Relaxed structures from a DFT study of SiBr2 adsorbed on Si-terminated Mo5Si3(110)

They can include metastable forms and reference structures, such as a clean host or a free molecule. Learned potentials proposed many of the starting structures, and made any amorphous part.

A slab (Br2Mo30Si25), relaxed in rev-vdW-DF2 with the first 21 atoms held:
57
Lattice="10.0396 0 0 -0.743 10.012 0 0 0 22.5" pbc="T T F"
Si 9.141 0.834 6
Si 7.344 2.503 6
Si 5.547 4.172 6
Si 3.75 5.84 6
Si 1.953 7.509 6
Si 0.156 9.178 6
Mo 6.842 0.161 7.01
Mo 1.4 1.508 7.01
Mo 3.248 3.498 7.01
Mo 7.846 4.845 7.01
Mo -0.346 6.835 7.01
Mo 4.251 8.183 7.01
Si 4.121 0.834 7.129
Si 0.527 4.172 7.129
Si 6.973 7.509 7.129
Mo 8.93 2.409 8.058
Mo 5.758 2.597 8.058
Mo 5.335 5.746 8.058
Mo 2.164 5.935 8.058
Mo 1.741 9.083 8.058
Mo 8.61 9.272 8.058
Mo 5.004 0.015 9.419
Si 0.784 0.845 9.405
Si 7.47 0.831 9.381
Mo 3.236 1.657 9.437
Mo 1.413 3.349 9.436
Si 3.864 4.162 9.405
Si 7.218 4.175 9.38
Mo -0.356 4.991 9.419
Mo 7.853 6.691 9.426
Si 0.276 7.511 9.381
Si 3.629 7.507 9.38
Mo 6.092 8.327 9.426
Mo 8.951 2.421 10.731
Mo 5.738 2.585 10.731
Mo 5.34 5.751 10.724
Mo 2.153 5.913 10.731
Mo 1.752 9.105 10.731
Mo 8.605 9.268 10.724
Mo 6.837 0.156 11.736
Mo 7.851 4.85 11.736
Mo -0.35 6.829 11.736
Mo 4.256 8.188 11.736
Si 4.145 0.812 11.806
Si 0.503 4.194 11.806
Si 6.973 7.509 11.835
Mo 1.367 1.472 11.871
Mo 3.282 3.534 11.871
Si 7.344 2.503 12.746
Si 1.953 7.509 12.746
Si 9.108 0.833 12.774
Si 5.579 4.172 12.773
Si 3.748 5.873 12.773
Si 0.157 9.145 12.773
Si 2.325 2.503 13.938
Br 3.634 1.289 15.347
Br 1.017 3.719 15.346

A slab (Br2Mo30Si25), relaxed in rev-vdW-DF2 with the first 21 atoms held:
57
Lattice="10.0396 0 0 -0.743 10.012 0 0 0 22.5" pbc="T T F"
Si 9.141 0.834 6
Si 7.344 2.503 6
Si 5.547 4.172 6
Si 3.75 5.84 6
Si 1.953 7.509 6
Si 0.156 9.178 6
Mo 6.842 0.161 7.01
Mo 1.4 1.508 7.01
Mo 3.248 3.498 7.01
Mo 7.846 4.845 7.01
Mo -0.346 6.835 7.01
Mo 4.251 8.183 7.01
Si 4.121 0.834 7.129
Si 0.527 4.172 7.129
Si 6.973 7.509 7.129
Mo 8.93 2.409 8.058
Mo 5.758 2.597 8.058
Mo 5.335 5.746 8.058
Mo 2.164 5.935 8.058
Mo 1.741 9.083 8.058
Mo 8.61 9.272 8.058
Mo 5.005 0.017 9.425
Si 0.783 0.83 9.38
Si 7.482 0.823 9.376
Mo 3.24 1.657 9.42
Mo 1.408 3.349 9.43
Si 3.874 4.173 9.383
Si 7.217 4.177 9.382
Mo -0.356 4.992 9.428
Mo 7.857 6.694 9.431
Si 0.278 7.518 9.381
Si 3.62 7.517 9.38
Mo 6.095 8.328 9.432
Mo 8.955 2.425 10.716
Mo 5.735 2.583 10.726
Mo 5.352 5.768 10.738
Mo 2.147 5.901 10.72
Mo 1.741 9.109 10.747
Mo 8.627 9.265 10.774
Mo 6.812 0.153 11.713
Mo 7.86 4.858 11.736
Mo -0.361 6.786 11.727
Mo 4.259 8.199 11.727
Si 4.115 0.834 11.804
Mo 1.402 1.53 11.809
Mo 3.252 3.507 11.757
Si 0.528 4.166 11.839
Si 6.974 7.513 11.842
Si 9.088 0.851 12.741
Si 7.348 2.514 12.734
Si 1.961 7.493 12.72
Si 5.547 4.172 12.768
Si 3.749 5.845 12.765
Si 0.126 9.087 12.894
Si 1.658 0.985 14.206
Br 3.587 0.483 15.294
Br 0.28 1.572 15.9
